Relaxed structures from a DFT study of SiMe3(OEt) adsorbed on diamond(100)-(2×1), with one H on each dimer atom

They can include metastable forms and reference structures, such as a clean host or a free molecule. Learned potentials proposed many of the starting structures, and made any amorphous part.

A slab (C133H46OSi), relaxed in r2SCAN+rVV10 with the first 64 atoms held:
181
Lattice="10.0616 0 0 0 10.0616 0 0 0 32" pbc="T T F"
H 0 0.053 5.001
H 2.515 0.054 5
H 5.031 0.055 5
H 7.546 0.054 5
H 0 2.539 5.028
H 2.516 2.54 5.028
H 5.031 2.541 5.029
H 7.546 2.54 5.028
H 0 5.085 5
H 2.516 5.085 5
H 5.031 5.085 5.001
H 7.546 5.085 5
H 0 7.57 5.028
H 2.517 7.57 5.029
H 5.031 7.57 5.028
H 7.545 7.57 5.029
C 0 0.473 6.012
C 2.515 0.473 6.011
C 5.031 0.474 6.012
C 7.546 0.473 6.011
C 0 2.096 6.029
C 2.515 2.097 6.029
C 5.031 2.097 6.03
C 7.546 2.097 6.029
C 0 5.504 6.012
C 2.515 5.504 6.012
C 5.031 5.504 6.012
C 7.546 5.504 6.012
C 0 7.127 6.03
C 2.516 7.127 6.03
C 5.031 7.127 6.029
C 7.546 7.127 6.03
C 1.258 0.11 6.818
C 3.773 0.11 6.818
C 6.288 0.11 6.818
C 8.804 0.11 6.818
C 1.258 2.446 6.843
C 3.773 2.446 6.844
C 6.289 2.446 6.844
C 8.804 2.446 6.843
C 1.258 5.141 6.818
C 3.773 5.141 6.819
C 6.288 5.141 6.819
C 8.804 5.141 6.818
C 1.258 7.477 6.843
C 3.774 7.477 6.843
C 6.288 7.477 6.843
C 8.804 7.477 6.843
C 1.258 3.808 7.638
C 3.773 3.808 7.638
C 6.289 3.808 7.638
C 8.804 3.808 7.638
C 1.258 8.839 7.638
C 3.773 8.839 7.638
C 6.288 8.839 7.638
C 8.804 8.839 7.638
C 1.258 1.258 7.823
C 3.773 1.258 7.823
C 6.288 1.258 7.823
C 8.804 1.258 7.823
C 1.258 6.289 7.823
C 3.773 6.289 7.824
C 6.288 6.289 7.824
C 8.804 6.289 7.823
C 0 3.809 8.563
C 2.515 3.809 8.563
C 5.031 3.809 8.563
C 7.546 3.809 8.563
C 0 8.839 8.563
C 2.515 8.839 8.563
C 5.031 8.839 8.563
C 7.546 8.839 8.563
C 0 1.261 8.675
C 2.515 1.261 8.675
C 5.031 1.261 8.675
C 7.546 1.261 8.675
C 0 6.292 8.675
C 2.515 6.292 8.675
C 5.031 6.292 8.675
C 7.546 6.292 8.675
C 0 2.556 9.456
C 2.515 2.556 9.456
C 5.031 2.556 9.456
C 7.546 2.556 9.457
C 0 7.587 9.457
C 2.515 7.587 9.457
C 5.03 7.587 9.457
C 7.546 7.587 9.457
C 0 0.008 9.568
C 2.515 0.008 9.568
C 5.031 0.008 9.568
C 7.546 0.008 9.568
C 0 5.039 9.569
C 2.515 5.039 9.569
C 5.031 5.039 9.569
C 7.546 5.039 9.569
C 1.257 2.558 10.307
C 3.773 2.558 10.308
C 6.288 2.558 10.308
C 8.804 2.558 10.308
C 1.258 7.589 10.308
C 3.773 7.589 10.308
C 6.289 7.589 10.308
C 8.804 7.589 10.308
C 1.257 0.009 10.493
C 3.773 0.009 10.493
C 6.288 0.009 10.493
C 8.804 0.009 10.494
C 1.258 5.04 10.495
C 3.773 5.04 10.495
C 6.288 5.04 10.495
C 8.804 5.04 10.495
C 1.258 1.371 11.287
C 3.772 1.371 11.288
C 6.288 1.371 11.289
C 8.804 1.371 11.289
C 1.258 3.706 11.313
C 3.773 3.706 11.313
C 6.288 3.707 11.313
C 8.804 3.707 11.313
C 1.258 6.403 11.29
C 3.772 6.403 11.29
C 6.289 6.402 11.29
C 8.804 6.402 11.29
C 1.258 8.738 11.312
C 3.772 8.739 11.312
C 6.289 8.738 11.312
C 8.804 8.738 11.313
C 0 1.72 12.102
C 2.515 1.718 12.103
C 5.03 1.72 12.103
C 7.546 1.721 12.103
C 0 3.343 12.12
C 2.515 3.342 12.119
C 5.03 3.343 12.119
C 7.546 3.344 12.12
C 0 6.753 12.103
C 2.515 6.755 12.104
C 5.031 6.754 12.103
C 7.546 6.753 12.103
C 0 8.376 12.12
C 2.515 8.379 12.121
C 5.03 8.377 12.117
C 7.546 8.376 12.119
H 0 1.274 13.102
H 2.517 1.265 13.098
H 5.027 1.275 13.104
H 7.547 1.28 13.106
H 0 3.764 13.131
H 2.514 3.767 13.129
H 5.032 3.766 13.13
H 7.546 3.763 13.131
H 0.001 6.312 13.106
H 2.514 6.313 13.107
H 5.032 6.311 13.105
H 7.546 6.312 13.105
H 0.002 8.797 13.131
H 2.513 8.806 13.128
H 5.029 8.803 13.125
H 7.548 8.795 13.131
H 3.746 2.44 14.775
H 3.886 7.725 14.789
H 1.244 2.325 14.879
H 6.138 9.858 14.871
O 3.159 0.604 15.491
C 3.228 2.019 15.645
C 1.833 2.592 15.757
H 1.872 3.682 15.829
C 3.655 7.924 15.837
C 5.936 10 15.936
H 2.581 7.774 15.975
H 6.207 0.967 16.189
Si 4.146 9.645 16.341
H 4.18 7.179 16.441
H 3.817 2.287 16.533
H 6.608 9.34 16.491
H 1.328 2.202 16.642
C 3.866 9.883 18.175
H 2.825 9.682 18.438
H 4.104 0.836 18.502
H 4.493 9.201 18.755

A slab (C133H46OSi), relaxed in r2SCAN+rVV10 with the first 64 atoms held:
181
Lattice="10.0616 0 0 0 10.0616 0 0 0 32" pbc="T T F"
H 0 0.053 5.001
H 2.515 0.054 5
H 5.031 0.055 5
H 7.546 0.054 5
H 0 2.539 5.028
H 2.516 2.54 5.028
H 5.031 2.541 5.029
H 7.546 2.54 5.028
H 0 5.085 5
H 2.516 5.085 5
H 5.031 5.085 5.001
H 7.546 5.085 5
H 0 7.57 5.028
H 2.517 7.57 5.029
H 5.031 7.57 5.028
H 7.545 7.57 5.029
C 0 0.473 6.012
C 2.515 0.473 6.011
C 5.031 0.474 6.012
C 7.546 0.473 6.011
C 0 2.096 6.029
C 2.515 2.097 6.029
C 5.031 2.097 6.03
C 7.546 2.097 6.029
C 0 5.504 6.012
C 2.515 5.504 6.012
C 5.031 5.504 6.012
C 7.546 5.504 6.012
C 0 7.127 6.03
C 2.516 7.127 6.03
C 5.031 7.127 6.029
C 7.546 7.127 6.03
C 1.258 0.11 6.818
C 3.773 0.11 6.818
C 6.288 0.11 6.818
C 8.804 0.11 6.818
C 1.258 2.446 6.843
C 3.773 2.446 6.844
C 6.289 2.446 6.844
C 8.804 2.446 6.843
C 1.258 5.141 6.818
C 3.773 5.141 6.819
C 6.288 5.141 6.819
C 8.804 5.141 6.818
C 1.258 7.477 6.843
C 3.774 7.477 6.843
C 6.288 7.477 6.843
C 8.804 7.477 6.843
C 1.258 3.808 7.638
C 3.773 3.808 7.638
C 6.289 3.808 7.638
C 8.804 3.808 7.638
C 1.258 8.839 7.638
C 3.773 8.839 7.638
C 6.288 8.839 7.638
C 8.804 8.839 7.638
C 1.258 1.258 7.823
C 3.773 1.258 7.823
C 6.288 1.258 7.823
C 8.804 1.258 7.823
C 1.258 6.289 7.823
C 3.773 6.289 7.824
C 6.288 6.289 7.824
C 8.804 6.289 7.823
C 0 3.809 8.563
C 2.516 3.809 8.563
C 5.031 3.808 8.563
C 7.546 3.809 8.563
C 0 8.839 8.563
C 2.515 8.839 8.563
C 5.031 8.839 8.564
C 7.546 8.839 8.563
C 0 1.261 8.675
C 2.516 1.261 8.675
C 5.031 1.261 8.675
C 7.546 1.261 8.675
C 0 6.292 8.675
C 2.515 6.292 8.675
C 5.031 6.292 8.675
C 7.546 6.292 8.675
C 0 2.556 9.456
C 2.515 2.556 9.456
C 5.031 2.555 9.456
C 7.546 2.556 9.456
C 0 7.587 9.457
C 2.515 7.587 9.457
C 5.031 7.587 9.457
C 7.546 7.587 9.457
C 0 0.008 9.568
C 2.515 0.008 9.569
C 5.031 0.008 9.569
C 7.546 0.008 9.569
C 0 5.039 9.569
C 2.515 5.039 9.569
C 5.031 5.039 9.569
C 7.546 5.039 9.569
C 1.258 2.558 10.306
C 3.773 2.558 10.308
C 6.288 2.558 10.308
C 8.804 2.558 10.308
C 1.258 7.589 10.308
C 3.773 7.589 10.309
C 6.288 7.589 10.309
C 8.804 7.589 10.309
C 1.258 0.009 10.494
C 3.773 0.009 10.494
C 6.288 0.009 10.494
C 8.804 0.009 10.494
C 1.258 5.04 10.494
C 3.773 5.04 10.494
C 6.288 5.04 10.494
C 8.804 5.04 10.494
C 1.258 1.372 11.287
C 3.772 1.371 11.29
C 6.288 1.371 11.289
C 8.805 1.371 11.289
C 1.257 3.706 11.311
C 3.773 3.707 11.312
C 6.288 3.707 11.313
C 8.804 3.707 11.313
C 1.258 6.402 11.29
C 3.773 6.402 11.29
C 6.288 6.402 11.29
C 8.804 6.402 11.29
C 1.258 8.738 11.313
C 3.773 8.738 11.314
C 6.288 8.738 11.313
C 8.804 8.738 11.313
C 0.001 1.72 12.102
C 2.514 1.721 12.103
C 5.031 1.721 12.103
C 7.546 1.721 12.102
C 0.001 3.342 12.119
C 2.515 3.343 12.117
C 5.03 3.344 12.119
C 7.546 3.344 12.119
C 0 6.753 12.103
C 2.516 6.753 12.103
C 5.031 6.752 12.103
C 7.546 6.752 12.103
C 0.001 8.375 12.119
C 2.515 8.376 12.12
C 5.031 8.376 12.12
C 7.546 8.375 12.12
H 0.014 1.283 13.103
H 2.505 1.281 13.105
H 5.031 1.28 13.105
H 7.544 1.277 13.103
H 0.003 3.76 13.131
H 2.514 3.766 13.126
H 5.032 3.766 13.13
H 7.544 3.767 13.13
H -0.001 6.313 13.106
H 2.517 6.314 13.106
H 5.03 6.311 13.105
H 7.547 6.311 13.106
H 0.004 8.795 13.131
H 2.514 8.796 13.131
H 5.03 8.795 13.131
H 7.546 8.795 13.131
H 1.407 4.927 14.749
H 3.533 2.63 14.828
H 8.881 2.551 14.781
H 9.015 0.048 14.862
O 0.63 1.966 15.565
C 8.706 0.627 15.735
C 9.274 2.027 15.661
H 7.614 0.657 15.758
C 1.236 4.786 15.818
C 3.354 2.539 15.901
H 0.194 5.045 16.021
H 3.543 1.501 16.184
Si 1.618 3.036 16.351
H 4.085 3.167 16.416
H 1.861 5.507 16.352
H 8.966 2.602 16.545
H 9.062 0.113 16.629
C 1.363 2.892 18.197
H 1.562 1.875 18.541
H 0.345 3.153 18.495
H 2.038 3.563 18.735

A slab (C133H46OSi), relaxed in r2SCAN+rVV10 with the first 64 atoms held:
181
Lattice="10.0616 0 0 0 10.0616 0 0 0 32" pbc="T T F"
H 0 0.053 5.001
H 2.515 0.054 5
H 5.031 0.055 5
H 7.546 0.054 5
H 0 2.539 5.028
H 2.516 2.54 5.028
H 5.031 2.541 5.029
H 7.546 2.54 5.028
H 0 5.085 5
H 2.516 5.085 5
H 5.031 5.085 5.001
H 7.546 5.085 5
H 0 7.57 5.028
H 2.517 7.57 5.029
H 5.031 7.57 5.028
H 7.545 7.57 5.029
C 0 0.473 6.012
C 2.515 0.473 6.011
C 5.031 0.474 6.012
C 7.546 0.473 6.011
C 0 2.096 6.029
C 2.515 2.097 6.029
C 5.031 2.097 6.03
C 7.546 2.097 6.029
C 0 5.504 6.012
C 2.515 5.504 6.012
C 5.031 5.504 6.012
C 7.546 5.504 6.012
C 0 7.127 6.03
C 2.516 7.127 6.03
C 5.031 7.127 6.029
C 7.546 7.127 6.03
C 1.258 0.11 6.818
C 3.773 0.11 6.818
C 6.288 0.11 6.818
C 8.804 0.11 6.818
C 1.258 2.446 6.843
C 3.773 2.446 6.844
C 6.289 2.446 6.844
C 8.804 2.446 6.843
C 1.258 5.141 6.818
C 3.773 5.141 6.819
C 6.288 5.141 6.819
C 8.804 5.141 6.818
C 1.258 7.477 6.843
C 3.774 7.477 6.843
C 6.288 7.477 6.843
C 8.804 7.477 6.843
C 1.258 3.808 7.638
C 3.773 3.808 7.638
C 6.289 3.808 7.638
C 8.804 3.808 7.638
C 1.258 8.839 7.638
C 3.773 8.839 7.638
C 6.288 8.839 7.638
C 8.804 8.839 7.638
C 1.258 1.258 7.823
C 3.773 1.258 7.823
C 6.288 1.258 7.823
C 8.804 1.258 7.823
C 1.258 6.289 7.823
C 3.773 6.289 7.824
C 6.288 6.289 7.824
C 8.804 6.289 7.823
C 0 3.808 8.563
C 2.515 3.809 8.563
C 5.031 3.809 8.563
C 7.546 3.809 8.563
C 0 8.839 8.563
C 2.515 8.839 8.563
C 5.031 8.839 8.564
C 7.546 8.839 8.563
C 0 1.261 8.675
C 2.515 1.261 8.675
C 5.031 1.261 8.675
C 7.546 1.261 8.675
C 0 6.292 8.675
C 2.515 6.292 8.675
C 5.031 6.292 8.675
C 7.546 6.292 8.675
C 0 2.556 9.457
C 2.515 2.556 9.457
C 5.031 2.556 9.456
C 7.546 2.555 9.457
C 0 7.587 9.456
C 2.515 7.587 9.457
C 5.03 7.587 9.457
C 7.546 7.587 9.457
C 0 0.008 9.569
C 2.515 0.008 9.569
C 5.031 0.008 9.569
C 7.546 0.008 9.569
C 0 5.039 9.568
C 2.515 5.039 9.569
C 5.031 5.039 9.569
C 7.546 5.039 9.568
C 1.258 2.558 10.308
C 3.773 2.559 10.308
C 6.288 2.558 10.308
C 8.804 2.558 10.308
C 1.258 7.589 10.308
C 3.773 7.589 10.309
C 6.288 7.589 10.308
C 8.804 7.589 10.308
C 1.258 0.009 10.495
C 3.773 0.009 10.494
C 6.289 0.009 10.495
C 8.804 0.009 10.495
C 1.258 5.04 10.494
C 3.773 5.04 10.494
C 6.288 5.04 10.494
C 8.804 5.04 10.493
C 1.258 1.371 11.289
C 3.773 1.372 11.288
C 6.288 1.371 11.29
C 8.804 1.371 11.29
C 1.258 3.707 11.313
C 3.773 3.707 11.313
C 6.288 3.707 11.313
C 8.804 3.707 11.313
C 1.258 6.402 11.287
C 3.773 6.401 11.29
C 6.288 6.401 11.289
C 8.804 6.401 11.288
C 1.258 8.737 11.313
C 3.773 8.738 11.314
C 6.288 8.738 11.314
C 8.804 8.737 11.313
C 0 1.723 12.103
C 2.516 1.722 12.101
C 5.031 1.722 12.102
C 7.546 1.722 12.103
C 0 3.346 12.121
C 2.516 3.345 12.12
C 5.031 3.345 12.119
C 7.546 3.346 12.118
C 0.001 6.749 12.101
C 2.514 6.751 12.104
C 5.031 6.752 12.103
C 7.546 6.751 12.101
C 0 8.373 12.119
C 2.515 8.374 12.12
C 5.031 8.374 12.12
C 7.546 8.374 12.12
H 2.522 1.275 13.101
H 5.029 1.281 13.105
H 7.545 1.28 13.105
H 10.06 1.277 13.105
H 0.003 3.775 13.129
H 2.514 3.769 13.129
H 5.03 3.764 13.131
H 7.545 3.77 13.128
H 0.009 6.298 13.097
H 2.51 6.306 13.105
H 5.03 6.31 13.105
H 7.544 6.306 13.102
H 2.516 8.796 13.131
H 5.03 8.794 13.132
H 7.548 8.793 13.132
H 10.059 8.795 13.13
H 1.474 2.341 14.745
H 1.063 7.556 14.93
H 8.541 2.651 14.978
H 8.936 6.323 15.016
O 0.423 5.087 15.571
C 1.589 2.552 15.81
C 9.682 6.235 15.816
C 0.496 7.467 15.858
C 8.62 2.919 16.034
H 2.572 3.006 15.955
H 9.95 8.367 15.98
H 1.575 1.597 16.342
H 7.804 3.61 16.264
Si 0.229 3.669 16.404
H 8.456 2.011 16.622
H 1.203 7.407 16.688
H 9.13 6.133 16.761
C 0.388 3.985 18.24
H 1.344 4.459 18.473
H 9.655 4.628 18.625
H 0.34 3.045 18.795

A slab (C133H46OSi), relaxed in r2SCAN+rVV10 with the first 64 atoms held:
181
Lattice="10.0616 0 0 0 10.0616 0 0 0 32" pbc="T T F"
H 0 0.053 5.001
H 2.515 0.054 5
H 5.031 0.055 5
H 7.546 0.054 5
H 0 2.539 5.028
H 2.516 2.54 5.028
H 5.031 2.541 5.029
H 7.546 2.54 5.028
H 0 5.085 5
H 2.516 5.085 5
H 5.031 5.085 5.001
H 7.546 5.085 5
H 0 7.57 5.028
H 2.517 7.57 5.029
H 5.031 7.57 5.028
H 7.545 7.57 5.029
C 0 0.473 6.012
C 2.515 0.473 6.011
C 5.031 0.474 6.012
C 7.546 0.473 6.011
C 0 2.096 6.029
C 2.515 2.097 6.029
C 5.031 2.097 6.03
C 7.546 2.097 6.029
C 0 5.504 6.012
C 2.515 5.504 6.012
C 5.031 5.504 6.012
C 7.546 5.504 6.012
C 0 7.127 6.03
C 2.516 7.127 6.03
C 5.031 7.127 6.029
C 7.546 7.127 6.03
C 1.258 0.11 6.818
C 3.773 0.11 6.818
C 6.288 0.11 6.818
C 8.804 0.11 6.818
C 1.258 2.446 6.843
C 3.773 2.446 6.844
C 6.289 2.446 6.844
C 8.804 2.446 6.843
C 1.258 5.141 6.818
C 3.773 5.141 6.819
C 6.288 5.141 6.819
C 8.804 5.141 6.818
C 1.258 7.477 6.843
C 3.774 7.477 6.843
C 6.288 7.477 6.843
C 8.804 7.477 6.843
C 1.258 3.808 7.638
C 3.773 3.808 7.638
C 6.289 3.808 7.638
C 8.804 3.808 7.638
C 1.258 8.839 7.638
C 3.773 8.839 7.638
C 6.288 8.839 7.638
C 8.804 8.839 7.638
C 1.258 1.258 7.823
C 3.773 1.258 7.823
C 6.288 1.258 7.823
C 8.804 1.258 7.823
C 1.258 6.289 7.823
C 3.773 6.289 7.824
C 6.288 6.289 7.824
C 8.804 6.289 7.823
C 0 3.809 8.563
C 2.516 3.809 8.563
C 5.031 3.808 8.563
C 7.546 3.809 8.563
C 0 8.839 8.563
C 2.515 8.839 8.563
C 5.031 8.839 8.563
C 7.546 8.839 8.563
C 0 1.261 8.675
C 2.515 1.261 8.675
C 5.031 1.261 8.675
C 7.546 1.261 8.675
C 0 6.292 8.675
C 2.515 6.292 8.675
C 5.031 6.292 8.675
C 7.546 6.292 8.675
C 0 2.556 9.456
C 2.516 2.556 9.457
C 5.031 2.556 9.457
C 7.546 2.556 9.456
C 0 7.587 9.457
C 2.515 7.587 9.456
C 5.031 7.587 9.457
C 7.546 7.587 9.457
C 0 0.008 9.568
C 2.516 0.008 9.569
C 5.031 0.008 9.569
C 7.546 0.008 9.568
C 0 5.039 9.569
C 2.515 5.039 9.569
C 5.031 5.039 9.569
C 7.546 5.039 9.569
C 1.258 2.559 10.308
C 3.773 2.558 10.309
C 6.288 2.558 10.307
C 8.804 2.558 10.307
C 1.258 7.589 10.308
C 3.773 7.589 10.308
C 6.288 7.59 10.308
C 8.804 7.589 10.309
C 1.258 0.009 10.494
C 3.773 0.009 10.494
C 6.288 0.009 10.494
C 8.804 0.009 10.494
C 1.258 5.04 10.494
C 3.773 5.04 10.494
C 6.289 5.04 10.494
C 8.804 5.04 10.494
C 1.258 1.371 11.288
C 3.774 1.371 11.29
C 6.288 1.371 11.288
C 8.804 1.371 11.288
C 1.258 3.707 11.313
C 3.773 3.707 11.314
C 6.289 3.706 11.313
C 8.804 3.706 11.312
C 1.258 6.402 11.288
C 3.773 6.402 11.288
C 6.288 6.402 11.289
C 8.804 6.402 11.289
C 1.258 8.738 11.313
C 3.773 8.738 11.313
C 6.288 8.738 11.313
C 8.803 8.738 11.314
C 0 1.722 12.1
C 2.515 1.721 12.102
C 5.032 1.72 12.103
C 7.546 1.719 12.101
C 0 3.344 12.119
C 2.515 3.344 12.12
C 5.032 3.344 12.12
C 7.546 3.343 12.119
C 0.001 6.752 12.102
C 2.515 6.752 12.102
C 5.03 6.752 12.101
C 7.545 6.753 12.103
C 0 8.375 12.12
C 2.515 8.375 12.12
C 5.03 8.376 12.12
C 7.546 8.377 12.122
H 0.004 1.281 13.102
H 2.515 1.28 13.105
H 5.036 1.278 13.105
H 7.541 1.269 13.098
H 2.515 3.764 13.131
H 5.032 3.763 13.132
H 7.548 3.766 13.129
H 10.06 3.764 13.131
H 0.005 6.307 13.102
H 2.516 6.312 13.105
H 5.026 6.304 13.1
H 7.543 6.306 13.104
H 0.002 8.796 13.131
H 2.516 8.794 13.131
H 5.032 8.8 13.129
H 7.542 8.802 13.131
H 8.897 7.378 14.802
H 9.084 0.578 14.882
H 5.829 7.413 14.855
H 7.34 2.392 15.066
O 7.363 9.914 15.744
C 8.485 0.724 15.791
H 8.868 2.842 15.841
C 8.017 2.158 15.889
C 8.891 7.466 15.89
C 5.825 7.581 15.933
H 9.826 7.946 16.19
H 4.949 8.188 16.174
H 8.894 6.454 16.305
H 5.71 6.611 16.423
Si 7.394 8.423 16.466
H 9.134 0.484 16.645
H 7.484 2.325 16.827
C 7.45 8.624 18.322
H 8.338 9.174 18.644
H 6.573 9.164 18.685
H 7.474 7.652 18.821
